Relaxed point defects in GeSi6C7 (R3)

Each is one defect in a periodic cell, named by the atoms that it adds and removes. Nearby atoms may have rearranged, and its site needn't be the most stable one. Unless it was free, the lattice is the bulk crystal's, which may come from another functional.

One Si vacancy (C42Ge6Si35, charge -4), relaxed in r2SCAN:
83
Lattice="0 9.4747 2.5323 -8.2053 4.7373 -2.5323 -8.2053 0 7.5969" pbc="T T T"
C -8.198 4.732 -0.574
C -7.618 7.768 -0.626
C -5.345 5.693 -0.517
Si -2.328 2.043 -0.026
Si -4.717 4.105 -0.036
Si -9.936 5.062 0.005
Si -6.998 6.078 -0.006
Si -9.365 8.108 -0.023
Si -6.448 9.12 -0.031
Si -8.798 11.168 -0.029
C -2.273 2 1.863
C -7.603 3.045 1.898
C -4.69 4.098 1.882
C -9.962 5.063 1.878
C -1.772 5.064 1.908
C -7.068 6.107 1.919
C -9.438 8.074 1.864
C -1.242 8.072 1.865
C -6.38 9.109 1.866
C -3.507 10.149 1.907
C -8.808 11.235 1.863
C -5.864 12.163 1.905
C -12.303 7.099 1.991
C -4.102 7.115 1.986
Si -9.367 3.386 2.524
Si -6.439 4.421 2.508
Si -3.523 5.42 2.543
Si -8.81 6.42 2.531
Si -5.861 7.425 2.542
Si -2.939 8.451 2.541
Ge -8.206 9.471 2.525
Si -5.27 10.49 2.513
Si -10.547 11.516 2.521
Si -7.601 12.535 2.532
Ge -4.096 2.362 2.56
Si -11.712 5.421 2.618
Si -11.155 8.451 2.562
C -7.023 1.353 4.438
C -9.407 3.304 4.399
C -6.38 4.388 4.371
C -11.541 5.378 4.393
C -3.508 5.415 4.445
C -8.795 6.523 4.401
C -5.854 7.448 4.44
C -14.135 7.601 4.382
C -11.143 8.47 4.443
C -2.927 8.472 4.442
C -5.32 10.439 4.399
C -13.52 10.48 4.408
C -10.479 11.487 4.401
C -12.902 13.621 4.4
C -8.204 9.483 4.503
Ge -16.325 4.732 5.036
Si -10.584 6.731 5.036
Si -12.95 8.767 5.028
Si -8.778 1.683 5.054
Si -5.861 2.701 5.146
Si -11.155 3.774 5.064
Ge -8.209 4.744 5.059
Si -5.28 5.746 5.059
Si -7.614 7.785 5.076
Si -4.689 8.8 5.066
Si -9.973 9.797 5.078
Si -7.034 10.833 5.093
Ge -12.315 11.869 5.074
C -8.8 1.755 6.931
C -10.503 6.754 6.93
C -7.622 7.781 6.942
C -12.912 8.864 6.928
C -14.654 13.729 6.872
C -11.144 3.723 6.974
C -8.243 4.754 7.044
C -9.967 9.801 6.972
C -15.245 10.797 6.979
C -12.3 11.842 7.046
Si -7.567 3.051 7.583
Si -9.986 5.079 7.594
Si -7.052 6.096 7.607
Ge -12.36 7.058 7.552
Si -9.381 8.1 7.579
Si -6.432 9.14 7.637
Si -11.725 10.155 7.6
Si -14.076 12.212 7.586

One Si vacancy (C42Ge6Si35, charge -3, atomic moments summing to 0.5 μB), loosely relaxed in r2SCAN:
83
Lattice="0 9.4747 2.5323 -8.2053 4.7373 -2.5323 -8.2053 0 7.5969" pbc="T T T"
C -8.2 4.737 -0.561
C -7.616 7.778 -0.626
C -5.36 5.675 -0.541
Si -2.334 2.047 -0.02
Si -4.712 4.097 -0.025
Si -9.943 5.067 0.012
Si -7.004 6.087 0.003
Si -9.364 8.112 -0.019
Si -6.443 9.126 -0.028
Si -8.801 11.164 -0.019
C -2.272 2.004 1.866
C -7.601 3.049 1.903
C -4.688 4.1 1.883
C -9.957 5.065 1.884
C -1.769 5.067 1.908
C -7.065 6.112 1.921
C -9.436 8.076 1.868
C -1.223 8.074 1.866
C -6.377 9.112 1.866
C -3.503 10.148 1.906
C -8.802 11.237 1.868
C -5.859 12.161 1.917
C -12.303 7.099 1.99
C -4.096 7.113 1.969
Si -9.366 3.385 2.524
Si -6.436 4.426 2.507
Si -3.52 5.42 2.541
Si -8.808 6.426 2.537
Si -5.857 7.428 2.539
Si -2.936 8.455 2.542
Ge -8.204 9.47 2.528
Si -5.266 10.483 2.52
Si -10.546 11.514 2.52
Si -7.602 12.534 2.542
Ge -4.093 2.364 2.561
Si -11.704 5.423 2.608
Si -11.154 8.452 2.559
C -7.023 1.364 4.435
C -9.406 3.308 4.4
C -6.382 4.393 4.369
C -11.57 5.367 4.389
C -3.505 5.416 4.443
C -8.804 6.522 4.415
C -5.854 7.448 4.438
C -14.14 7.582 4.379
C -11.147 8.466 4.442
C -2.926 8.471 4.442
C -5.317 10.441 4.402
C -13.521 10.473 4.403
C -10.476 11.486 4.401
C -12.89 13.618 4.395
C -8.203 9.484 4.507
Si -10.595 6.728 5.034
Si -12.953 8.758 5.022
Si -8.782 1.686 5.05
Si -5.859 2.713 5.137
Si -11.147 3.768 5.064
Ge -8.207 4.744 5.06
Ge -16.38 4.761 5.07
Si -5.277 5.746 5.054
Si -7.61 7.79 5.079
Si -4.687 8.8 5.057
Si -9.974 9.793 5.075
Si -7.032 10.836 5.084
Ge -12.309 11.858 5.067
C -8.804 1.764 6.928
C -10.508 6.752 6.928
C -12.913 8.861 6.922
C -14.694 13.692 6.863
C -11.145 3.724 6.972
C -8.245 4.757 7.044
C -7.615 7.785 6.967
C -9.967 9.8 6.971
C -15.244 10.819 6.973
C -12.291 11.838 7.043
Ge -12.367 7.054 7.542
Si -7.57 3.059 7.583
Si -9.988 5.08 7.597
Si -7.047 6.087 7.601
Si -9.387 8.102 7.576
Si -6.417 9.161 7.579
Si -11.723 10.146 7.6
Si -14.044 12.168 7.621

One Ge vacancy (C42Ge5Si36, charge -4), relaxed in r2SCAN:
83
Lattice="0 9.4747 2.5323 -8.2053 4.7373 -2.5323 -8.2053 0 7.5969" pbc="T T T"
C -5.338 5.711 -0.667
C -7.612 7.778 -0.626
C -8.202 4.734 -0.455
Si -2.278 2.017 -0.045
Si -4.715 4.066 -0.031
Si -9.899 5.05 -0.026
Si -7.087 6.045 -0.021
Si -9.374 8.094 -0.031
Si -6.455 9.144 -0.027
Si -8.816 11.228 -0.04
C -1.29 7.995 1.822
C -2.28 1.992 1.858
C -7.602 3.02 1.916
C -4.711 4.127 1.864
C -1.762 5.041 1.912
C -9.994 5.073 1.906
C -7.035 6.112 1.918
C -9.43 8.069 1.864
C -6.38 9.116 1.865
C -3.505 10.142 1.906
C -8.803 11.232 1.861
C -5.87 12.17 1.907
C -12.315 7.107 1.972
C -4.124 7.106 1.98
Ge -4.091 2.362 2.518
Si -9.37 3.387 2.508
Si -6.457 4.407 2.511
Si -3.509 5.423 2.533
Si -8.802 6.415 2.51
Si -5.865 7.431 2.546
Si -11.145 8.457 2.541
Si -2.866 8.451 2.516
Ge -8.207 9.485 2.521
Si -5.259 10.492 2.504
Si -10.534 11.524 2.503
Si -7.631 12.584 2.512
Si -11.725 5.41 2.555
C -7.03 1.355 4.446
C -9.434 3.337 4.37
C -14.488 4.352 4.365
C -6.382 4.377 4.403
C -11.706 5.427 4.444
C -3.507 5.413 4.438
C -8.797 6.503 4.395
C -14.073 7.437 4.443
C -5.861 7.442 4.445
C -11.137 8.47 4.434
C -2.927 8.462 4.423
C -13.529 10.446 4.402
C -5.323 10.436 4.392
C -10.48 11.481 4.389
C -12.909 13.605 4.373
C -8.199 9.47 4.506
Si -13.53 5.697 5.035
Si -10.548 6.765 5.047
Si -4.674 8.795 5.043
Si -8.797 1.684 5.117
Si -5.871 2.687 5.091
Si -11.147 3.723 5.077
Ge -8.219 4.727 5.074
Si -5.272 5.748 5.054
Si -7.609 7.788 5.096
Si -12.913 8.788 5.05
Si -9.956 9.807 5.091
Si -7.036 10.828 5.098
Ge -12.306 11.858 5.073
C -8.838 1.861 6.886
C -10.482 6.745 6.906
C -12.907 8.862 6.931
C -11.165 3.737 6.977
C -7.606 7.79 6.973
C -9.958 9.797 6.968
C -15.24 10.836 6.976
C -12.295 11.819 7.049
C -8.194 4.761 7.052
Si -7.657 2.997 7.588
Si -9.967 5.067 7.607
Si -7.049 6.111 7.622
Ge -12.308 7.09 7.591
Si -9.364 8.116 7.647
Si -11.696 10.15 7.617
Si -14.092 12.233 7.592
Si -6.449 9.145 7.658

One Ge vacancy (C42Ge5Si36, charge -3, atomic moments summing to 0.5 μB), loosely relaxed in r2SCAN:
83
Lattice="0 9.4747 2.5323 -8.2053 4.7373 -2.5323 -8.2053 0 7.5969" pbc="T T T"
C -5.345 5.706 -0.669
C -7.615 7.774 -0.628
C -8.216 4.727 -0.464
Si -2.279 2.031 -0.042
Si -4.71 4.067 -0.03
Si -9.898 5.064 -0.012
Si -7.094 6.039 -0.025
Si -9.367 8.1 -0.024
Si -6.45 9.129 -0.029
Si -8.775 11.179 -0.011
C -1.314 7.951 1.798
C -2.278 2.007 1.861
C -7.602 3.027 1.919
C -4.704 4.13 1.864
C -9.991 5.076 1.914
C -1.76 5.059 1.91
C -7.026 6.108 1.913
C -9.428 8.074 1.867
C -6.378 9.114 1.862
C -3.507 10.156 1.905
C -8.803 11.235 1.868
C -5.867 12.174 1.904
C -12.311 7.107 1.973
C -4.099 7.109 1.97
Ge -4.09 2.364 2.52
Si -9.37 3.389 2.515
Si -6.449 4.406 2.514
Si -3.508 5.421 2.537
Si -8.799 6.419 2.512
Si -5.858 7.435 2.543
Si -11.145 8.457 2.545
Si -2.912 8.486 2.548
Ge -8.203 9.483 2.526
Si -5.267 10.495 2.509
Si -10.539 11.523 2.51
Si -7.628 12.587 2.52
Si -11.723 5.412 2.558
C -7.033 1.356 4.448
C -9.435 3.342 4.376
C -14.507 4.329 4.354
C -6.381 4.375 4.404
C -3.507 5.413 4.437
C -8.798 6.505 4.397
C -14.08 7.427 4.443
C -5.858 7.439 4.442
C -11.14 8.474 4.439
C -2.926 8.47 4.434
C -13.528 10.444 4.402
C -5.325 10.442 4.394
C -10.484 11.487 4.391
C -12.906 13.605 4.374
C -11.719 5.427 4.456
C -8.2 9.476 4.507
Si -13.544 5.692 5.036
Si -10.546 6.773 5.048
Si -12.919 8.782 5.046
Si -4.682 8.8 5.044
Si -8.798 1.694 5.12
Si -5.867 2.686 5.09
Si -11.149 3.724 5.082
Ge -8.216 4.729 5.071
Si -5.272 5.744 5.055
Si -7.607 7.791 5.082
Si -9.957 9.814 5.084
Si -7.039 10.835 5.099
Ge -12.31 11.857 5.074
C -8.848 1.843 6.89
C -10.48 6.75 6.923
C -12.906 8.858 6.928
C -11.161 3.746 6.978
C -8.195 4.753 7.049
C -7.593 7.785 6.962
C -9.958 9.804 6.966
C -15.228 10.827 6.974
C -12.292 11.818 7.048
Si -7.666 2.985 7.586
Si -9.961 5.065 7.605
Si -7.045 6.098 7.615
Ge -12.318 7.088 7.58
Si -9.342 8.132 7.581
Si -6.445 9.145 7.642
Si -11.701 10.149 7.612
Si -14.081 12.217 7.593

One interstitial C atom (C43Ge6Si36, charge +2), loosely relaxed in r2SCAN:
85
Lattice="0 9.4747 2.5323 -8.2053 4.7373 -2.5323 -8.2053 0 7.5969" pbc="T T T"
Ge -8.228 4.764 -2.483
C -5.327 5.729 -0.629
C -7.617 7.795 -0.611
C -8.218 4.757 -0.529
Si -2.359 2.059 0.007
Si -4.705 4.075 0.006
Si -9.979 5.086 0.026
Si -7.05 6.108 0.031
Ge -4.122 7.124 0.021
Si -9.384 8.127 -0.008
Si -6.452 9.149 0.009
Si -8.824 11.173 0.002
C -2.29 2.025 1.882
C -7.621 3.059 1.923
C -4.71 4.146 1.882
C -9.984 5.071 1.91
C -1.768 5.082 1.916
C -7.045 6.113 1.916
C -9.431 8.089 1.87
C -6.389 9.135 1.879
C -3.528 10.174 1.929
C -8.814 11.257 1.878
C -5.881 12.194 1.923
C -12.311 7.13 1.989
C -4.096 7.121 1.984
C -1.268 8.102 1.952
Ge -4.108 2.392 2.544
Si -9.381 3.389 2.528
Si -6.448 4.421 2.524
Si -8.821 6.426 2.478
Si -5.849 7.449 2.51
Ge -8.218 9.5 2.518
Si -5.287 10.51 2.537
Si -10.557 11.532 2.533
Si -3.514 5.43 2.556
Si -11.704 5.455 2.567
Si -11.138 8.478 2.551
Si -2.988 8.492 2.608
Si -7.625 12.545 2.565
C -9.448 3.358 4.407
C -6.383 4.419 4.409
C -3.5 5.427 4.447
C -8.834 6.471 4.354
C -5.825 7.451 4.406
C -11.125 8.475 4.449
C -13.477 10.429 4.401
C -5.336 10.469 4.416
C -10.492 11.498 4.413
C -12.928 13.631 4.429
C -7.046 1.455 4.455
C -14.584 4.429 4.488
C -11.713 5.441 4.465
C -14.067 7.457 4.461
C -2.961 8.488 4.481
C -8.206 9.481 4.526
Si -7.603 7.754 4.793
Si -5.248 5.756 5.043
Si -8.824 1.737 5.076
Si -5.843 2.771 5.097
Si -11.152 3.752 5.1
Ge -8.212 4.732 5.052
Si -13.453 5.79 5.111
Si -10.542 6.797 5.055
Si -12.867 8.787 5.072
Si -4.714 8.837 5.069
Si -9.977 9.82 5.087
Si -7.038 10.856 5.087
Ge -12.307 11.865 5.09
C -7.464 7.319 6.613
C -8.825 1.759 6.947
C -10.472 6.777 6.949
C -12.916 8.886 6.947
C -11.148 3.754 6.988
C -8.23 4.687 7.034
C -10.023 9.873 6.985
C -15.253 10.858 6.968
C -12.328 11.884 7.055
C -7.779 8.291 7.381
Si -7.622 3.016 7.633
Si -9.971 5.078 7.634
Si -11.771 10.209 7.638
Si -14.069 12.2 7.635
Si -6.954 5.835 7.663
Si -9.635 8.229 7.727
Si -6.316 9.41 7.733

One interstitial C atom (C43Ge6Si36, charge +4), loosely relaxed in r2SCAN:
85
Lattice="0 9.4747 2.5323 -8.2053 4.7373 -2.5323 -8.2053 0 7.5969" pbc="T T T"
C -5.331 5.699 -0.67
C -8.207 4.727 -0.562
C -7.616 7.772 -0.621
Ge -0.004 0.002 0.001
Si -2.347 2.03 -0.015
Si -4.703 4.046 -0.018
Si -9.951 5.079 0.011
Si -7.05 6.084 0.001
Ge -4.13 7.099 -0.012
Si -9.383 8.103 -0.02
Si -6.462 9.113 0.01
Si -8.833 11.155 0.009
C -2.284 2.003 1.86
C -7.618 3.034 1.898
C -4.71 4.121 1.859
C -9.954 5.069 1.899
C -1.766 5.061 1.9
C -7.043 6.082 1.924
C -9.424 8.07 1.859
C -1.212 8.066 1.858
C -6.387 9.104 1.904
C -3.514 10.145 1.901
C -8.815 11.24 1.869
C -5.869 12.166 1.912
C -12.303 7.12 1.969
C -4.112 7.106 1.992
Si -5.876 7.415 2.436
Ge -4.093 2.374 2.526
Si -9.361 3.392 2.519
Si -6.45 4.377 2.489
Si -3.504 5.397 2.514
Si -8.813 6.423 2.49
Si -11.127 8.446 2.527
Si -2.95 8.474 2.545
Ge -8.229 9.485 2.501
Si -5.267 10.485 2.523
Si -10.54 11.523 2.514
Si -7.615 12.52 2.541
Si -11.668 5.47 2.565
C -13.669 10.655 4.281
C -7.044 1.349 4.431
C -9.427 3.336 4.399
C -6.398 4.337 4.374
C -14.594 4.368 4.398
C -3.46 5.398 4.409
C -8.853 6.487 4.375
C -14.093 7.447 4.426
C -11.166 8.494 4.427
C -2.932 8.463 4.433
C -5.334 10.439 4.398
C -10.497 11.49 4.395
C -12.85 13.669 4.429
C -11.719 5.418 4.451
C -8.242 9.518 4.479
C -5.91 7.378 4.716
Si -5.186 5.576 4.916
Si -10.584 6.77 5.046
Si -7.791 7.844 4.951
Si -8.797 1.693 5.059
Si -5.854 2.676 5.064
Si -11.135 3.734 5.09
Ge -8.213 4.733 5.061
Si -13.472 5.74 5.056
Si -12.899 8.707 5.069
Si -4.62 8.89 5.099
Si -9.991 9.825 5.071
Si -7.043 10.84 5.07
Ge -12.231 11.953 5.108
C -6.231 6.993 6.137
C -7.366 7.665 6.849
C -8.816 1.743 6.929
C -10.483 6.734 6.925
C -12.93 8.89 6.916
C -11.153 3.718 6.968
C -8.24 4.701 7.042
C -9.955 9.797 6.959
C -15.255 10.82 7.041
C -12.309 11.84 7.039
Si -7.639 3.017 7.62
Si -9.993 5.039 7.617
Si -9.51 8.124 7.622
Si -6.358 9.226 7.615
Si -11.723 10.159 7.62
Si -14.062 12.175 7.634
Si -7.161 5.962 7.77

One interstitial C atom (C43Ge6Si36, charge -2), loosely relaxed in r2SCAN:
85
Lattice="0 9.4747 2.5323 -8.2053 4.7373 -2.5323 -8.2053 0 7.5969" pbc="T T T"
C -5.326 5.717 -0.632
C -7.625 7.779 -0.631
C -8.206 4.738 -0.549
Si -2.37 2.034 -0.022
Si -4.714 4.057 0.004
Si -9.966 5.068 0.004
Si -7.049 6.093 0.022
Ge -4.096 7.109 0.018
Si -9.396 8.115 -0.046
Si -6.446 9.119 0.017
Si -8.817 11.186 -0.034
C -9.458 8.068 1.806
C -1.246 8.083 1.834
C -8.83 11.265 1.83
C -2.299 2.007 1.852
C -7.628 2.967 1.925
C -4.719 4.127 1.882
C -9.986 5.059 1.883
C -1.779 5.077 1.894
C -7.052 6.088 1.916
C -6.39 9.085 1.89
C -3.523 10.14 1.901
C -5.88 12.168 1.93
C -12.331 7.102 1.976
C -4.116 7.109 1.99
Si -8.841 6.426 2.44
Ge -8.252 9.49 2.424
Ge -4.122 2.361 2.528
Si -9.394 3.367 2.518
Si -6.47 4.378 2.526
Si -11.158 8.454 2.541
Si -2.941 8.461 2.546
Ge -0.023 9.467 2.534
Si -5.282 10.472 2.525
Si -10.555 11.519 2.524
Si -11.715 5.424 2.57
Si -3.526 5.422 2.556
Si -5.874 7.413 2.59
Si -7.63 12.514 2.562
C -8.972 6.586 4.256
C -8.426 9.418 4.324
C -9.442 3.391 4.402
C -6.396 4.39 4.409
C -3.489 5.398 4.444
C -11.244 8.476 4.42
C -2.919 8.48 4.438
C -13.545 10.434 4.424
C -5.323 10.429 4.394
C -10.532 11.501 4.405
C -12.892 13.616 4.439
C -7.07 1.367 4.474
C -14.588 4.401 4.473
C -11.766 5.421 4.461
C -14.107 7.428 4.451
C -5.72 7.38 4.463
C -8.605 7.938 4.818
Si -8.823 1.722 5.046
Ge -8.227 4.848 5.043
Si -10.617 6.817 5.04
Si -10.055 9.789 5.047
Si -5.896 2.702 5.089
Si -11.169 3.743 5.078
Si -5.238 5.708 5.067
Si -13.496 5.756 5.092
Si -12.951 8.784 5.058
Si -4.665 8.818 5.08
Si -7.064 10.639 5.105
Ge -12.328 11.857 5.084
Si -7.052 8.048 5.536
C -8.835 1.759 6.931
C -10.49 6.747 6.918
C -12.92 8.857 6.94
C -9.977 9.823 6.948
C -11.158 3.734 6.974
C -8.216 4.756 7.039
C -15.24 10.797 7.041
C -12.326 11.842 7.057
C -7.508 7.754 7.278
Si -9.344 8.113 7.513
Si -7.642 3.052 7.598
Si -9.976 5.081 7.601
Si -11.724 10.152 7.611
Si -14.083 12.172 7.642
Si -7.025 6.051 7.701
Si -6.412 9.184 7.667

One interstitial C atom (C43Ge6Si36, charge +1, atomic moments summing to 0.6 μB), loosely relaxed in r2SCAN:
85
Lattice="0 9.4747 2.5323 -8.2053 4.7373 -2.5323 -8.2053 0 7.5969" pbc="T T T"
Ge -8.23 4.746 -2.49
C -5.321 5.73 -0.633
C -7.617 7.785 -0.614
C -8.216 4.757 -0.531
Si -2.358 2.052 0.004
Si -4.708 4.073 0
Si -9.977 5.085 0.029
Si -7.045 6.105 0.03
Ge -4.102 7.123 0.014
Si -9.379 8.126 -0.005
Si -6.457 9.149 0
Si -8.828 11.172 0.008
C -2.286 2.025 1.882
C -7.623 3.066 1.922
C -4.711 4.145 1.879
C -9.986 5.076 1.912
C -1.769 5.076 1.919
C -7.041 6.116 1.911
C -9.426 8.091 1.875
C -6.387 9.136 1.872
C -3.533 10.172 1.932
C -8.812 11.251 1.887
C -5.887 12.194 1.913
C -12.308 7.139 1.991
C -4.094 7.12 1.971
C -1.293 8.093 1.989
Ge -4.106 2.394 2.545
Si -9.387 3.39 2.529
Si -6.449 4.43 2.525
Si -8.815 6.429 2.488
Si -5.839 7.45 2.504
Ge -8.21 9.497 2.536
Si -5.29 10.512 2.534
Si -10.556 11.531 2.539
Si -3.515 5.433 2.554
Si -11.714 5.455 2.566
Si -11.133 8.481 2.556
Si -2.993 8.488 2.617
Si -7.626 12.547 2.565
C -9.453 3.359 4.405
C -6.38 4.437 4.408
C -3.497 5.429 4.447
C -8.819 6.48 4.355
C -5.799 7.458 4.373
C -13.493 10.425 4.399
C -5.336 10.475 4.416
C -10.498 11.495 4.42
C -12.946 13.643 4.425
C -7.035 1.511 4.454
C -14.585 4.436 4.472
C -11.708 5.444 4.465
C -14.065 7.456 4.461
C -11.122 8.475 4.454
C -2.962 8.491 4.491
C -8.192 9.475 4.541
Si -7.554 7.746 4.847
Si -5.249 5.772 5.041
Si -8.82 1.736 5.071
Si -5.843 2.791 5.096
Si -11.158 3.75 5.095
Ge -8.214 4.734 5.057
Si -13.454 5.788 5.102
Si -10.524 6.8 5.064
Si -12.872 8.792 5.07
Si -4.713 8.838 5.068
Si -9.967 9.814 5.102
Si -7.039 10.868 5.095
Ge -12.33 11.868 5.084
C -7.467 7.29 6.612
C -8.827 1.737 6.946
C -12.916 8.885 6.946
C -11.153 3.747 6.985
C -8.243 4.632 7.036
C -10.452 6.775 6.958
C -10.021 9.865 6.997
C -15.266 10.849 6.956
C -12.336 11.881 7.052
C -7.782 8.323 7.384
Si -7.627 2.996 7.627
Si -9.967 5.066 7.631
Si -7.011 5.843 7.627
Si -11.764 10.203 7.636
Si -14.084 12.202 7.614
Si -6.369 9.424 7.694
Si -9.574 8.218 7.759

One interstitial C atom (C43Ge6Si36, charge +3, atomic moments summing to 0.6 μB), relaxed in r2SCAN:
85
Lattice="0 9.4747 2.5323 -8.2053 4.7373 -2.5323 -8.2053 0 7.5969" pbc="T T T"
C -5.329 5.704 -0.665
C -8.204 4.729 -0.562
C -7.614 7.774 -0.619
Si -2.346 2.031 -0.016
Si -4.702 4.05 -0.017
Si -9.952 5.073 0.01
Si -7.047 6.084 0.006
Ge -4.13 7.108 -0.008
Si -9.381 8.105 -0.02
Si -6.454 9.116 0.013
Si -8.827 11.158 0.006
C -1.207 8.063 1.846
C -2.28 2.004 1.862
C -7.614 3.034 1.9
C -4.706 4.125 1.862
C -9.958 5.068 1.9
C -1.766 5.064 1.903
C -7.047 6.081 1.921
C -9.426 8.072 1.86
C -6.384 9.098 1.908
C -3.51 10.143 1.901
C -8.813 11.239 1.869
C -5.867 12.165 1.91
C -12.304 7.118 1.971
C -4.117 7.108 1.998
Ge -4.094 2.373 2.526
Si -9.362 3.388 2.518
Si -6.449 4.38 2.491
Si -3.505 5.404 2.519
Si -8.816 6.421 2.492
Si -5.885 7.407 2.498
Si -11.131 8.449 2.53
Si -2.942 8.469 2.541
Ge -8.223 9.483 2.504
Si -5.264 10.483 2.525
Si -10.538 11.527 2.519
Si -7.613 12.522 2.542
Si -11.682 5.455 2.559
C -13.632 10.645 4.312
C -7.039 1.353 4.433
C -9.426 3.338 4.399
C -6.396 4.345 4.377
C -14.587 4.373 4.402
C -11.721 5.419 4.448
C -3.467 5.404 4.415
C -8.856 6.489 4.377
C -14.093 7.444 4.428
C -11.174 8.499 4.428
C -2.925 8.466 4.431
C -5.327 10.443 4.4
C -10.487 11.495 4.397
C -12.861 13.653 4.422
C -8.235 9.51 4.484
C -5.883 7.408 4.665
Si -5.198 5.596 4.928
Si -10.592 6.776 5.047
Si -7.779 7.831 4.962
Si -12.927 8.753 5.046
Si -8.795 1.693 5.056
Si -5.858 2.678 5.066
Si -11.137 3.732 5.088
Ge -8.211 4.739 5.064
Si -13.474 5.743 5.058
Si -4.636 8.865 5.088
Si -9.989 9.827 5.071
Si -7.036 10.837 5.075
Ge -12.251 11.925 5.097
C -6.326 6.908 6.088
C -8.814 1.745 6.929
C -10.492 6.735 6.926
C -7.404 7.704 6.883
C -12.929 8.894 6.911
C -11.149 3.72 6.971
C -8.238 4.707 7.044
C -9.948 9.79 6.959
C -15.25 10.822 7.035
C -12.301 11.845 7.043
Si -7.637 3.02 7.62
Si -9.994 5.044 7.617
Si -9.449 8.102 7.59
Si -6.374 9.203 7.608
Si -11.716 10.16 7.617
Si -14.055 12.178 7.628
Si -7.15 5.974 7.755
Ge -8.205 9.474 10.127

One interstitial C atom (C43Ge6Si36, charge -1, atomic moments summing to 0.4 μB), loosely relaxed in r2SCAN:
85
Lattice="0 9.4747 2.5323 -8.2053 4.7373 -2.5323 -8.2053 0 7.5969" pbc="T T T"
C -5.325 5.72 -0.633
C -7.627 7.78 -0.631
C -8.205 4.739 -0.549
Si -2.368 2.035 -0.023
Si -4.711 4.062 0
Si -9.964 5.067 0.002
Si -7.046 6.095 0.018
Ge -4.099 7.109 0.02
Si -9.396 8.121 -0.045
Si -6.452 9.12 0.014
Si -8.821 11.181 -0.028
C -9.457 8.072 1.811
C -1.244 8.08 1.835
C -8.826 11.258 1.839
C -2.297 2.007 1.853
C -7.63 2.977 1.922
C -4.72 4.126 1.879
C -9.992 5.053 1.878
C -1.781 5.078 1.892
C -7.055 6.092 1.915
C -6.389 9.086 1.885
C -3.524 10.141 1.903
C -5.875 12.166 1.932
C -12.328 7.105 1.975
C -4.118 7.109 1.991
Si -8.848 6.42 2.437
Ge -8.238 9.485 2.436
Ge -4.119 2.364 2.533
Si -9.393 3.369 2.519
Si -6.469 4.385 2.527
Si -11.16 8.455 2.539
Si -2.941 8.458 2.544
Ge -0.025 9.472 2.533
Si -5.283 10.469 2.528
Si -10.551 11.515 2.524
Si -11.717 5.43 2.568
Si -3.523 5.422 2.552
Si -5.875 7.42 2.581
Si -7.628 12.514 2.556
C -8.988 6.566 4.246
C -9.444 3.38 4.403
C -6.397 4.394 4.409
C -3.493 5.402 4.442
C -14.109 7.432 4.449
C -11.241 8.479 4.417
C -2.91 8.475 4.435
C -8.384 9.395 4.358
C -13.55 10.439 4.422
C -5.325 10.425 4.403
C -10.523 11.494 4.407
C -12.897 13.616 4.433
C -7.06 1.357 4.465
C -14.588 4.402 4.485
C -11.77 5.419 4.461
C -5.721 7.401 4.47
C -8.639 7.914 4.826
Si -8.824 1.712 5.046
Ge -8.236 4.84 5.035
Si -10.622 6.813 5.038
Si -5.887 2.705 5.086
Si -11.171 3.741 5.081
Si -5.236 5.708 5.073
Si -13.498 5.758 5.096
Si -12.951 8.791 5.054
Si -4.637 8.819 5.076
Si -10.045 9.78 5.059
Si -7.062 10.7 5.093
Ge -12.328 11.849 5.081
Si -7.089 7.978 5.519
C -8.834 1.763 6.929
C -10.493 6.748 6.918
C -12.925 8.857 6.937
C -11.156 3.733 6.974
C -8.219 4.766 7.035
C -9.979 9.82 6.952
C -15.244 10.805 7.036
C -12.325 11.842 7.053
C -7.498 7.781 7.269
Si -9.349 8.117 7.514
Si -7.644 3.057 7.599
Si -9.981 5.082 7.601
Si -11.728 10.152 7.608
Si -14.079 12.172 7.642
Si -7.025 6.059 7.698
Si -6.4 9.19 7.696

One interstitial Ge atom (C42Ge7Si36, charge +4), relaxed in r2SCAN:
85
Lattice="0 9.4747 2.5323 -8.2053 4.7373 -2.5323 -8.2053 0 7.5969" pbc="T T T"
Ge -8.293 4.961 -2.367
C -5.347 5.708 -0.665
C -7.62 7.797 -0.628
C -8.218 4.755 -0.491
Si -2.379 2.071 -0.005
Si -4.692 4.085 0.012
Si -9.997 5.083 0.047
Si -7.037 6.118 0.05
Ge -4.137 7.11 0.001
Si -9.389 8.09 -0.005
Si -6.429 9.096 0.007
Si -8.936 11.029 0.112
C -2.291 2.006 1.866
C -7.62 3.059 1.902
C -4.717 4.136 1.872
C -1.801 5.034 1.898
C -9.969 5.079 1.921
C -7.035 6.113 1.918
C -9.432 8.078 1.866
C -1.237 8.065 1.855
C -6.386 9.13 1.868
C -3.506 10.16 1.904
C -8.816 11.231 1.908
C -12.31 7.117 1.97
C -4.098 7.113 1.972
C -5.858 12.182 1.955
Ge -4.112 2.38 2.532
Si -9.378 3.388 2.513
Si -6.451 4.416 2.514
Si -11.697 5.448 2.542
Si -8.801 6.438 2.514
Si -5.863 7.443 2.546
Si -11.146 8.469 2.536
Ge -8.209 9.455 2.542
Si -5.269 10.476 2.542
Si -10.571 11.517 2.533
Si -3.545 5.413 2.553
Si -2.996 8.484 2.57
Si -7.62 12.528 2.566
C -7.042 1.414 4.417
C -9.427 3.345 4.39
C -14.576 4.386 4.397
C -6.382 4.396 4.392
C -11.727 5.412 4.43
C -3.504 5.422 4.432
C -8.812 6.501 4.402
C -14.078 7.444 4.434
C -5.865 7.449 4.445
C -11.135 8.47 4.431
C -2.928 8.471 4.434
C -13.486 10.433 4.369
C -5.328 10.451 4.403
C -10.494 11.498 4.399
C -12.861 13.613 4.373
C -8.208 9.485 4.515
Si -8.806 1.714 5.032
Ge -8.206 4.736 5.022
Si -5.258 5.749 5.018
Si -10.56 6.777 5.016
Si -7.618 7.796 5.003
Si -12.88 8.787 5.041
Si -4.692 8.81 5.026
Si -9.974 9.822 5.044
Si -7.045 10.856 5.049
Si -5.846 2.74 5.068
Si -11.119 3.746 5.079
Si -13.444 5.803 5.073
Ge -12.298 11.852 5.055
C -8.836 1.822 6.914
C -10.53 6.727 6.904
C -12.915 8.881 6.923
C -9.987 9.839 6.946
C -11.152 3.749 6.968
C -8.229 4.724 7.009
C -7.604 7.792 6.965
C -15.238 10.844 6.966
C -12.263 11.848 7.03
Si -9.556 8.148 7.446
Si -6.325 9.296 7.447
Si -6.978 5.937 7.471
Si -7.608 3.071 7.612
Si -9.978 5.066 7.603
Si -11.722 10.16 7.614
Si -13.887 12.154 7.747
Ge -7.629 7.816 8.881
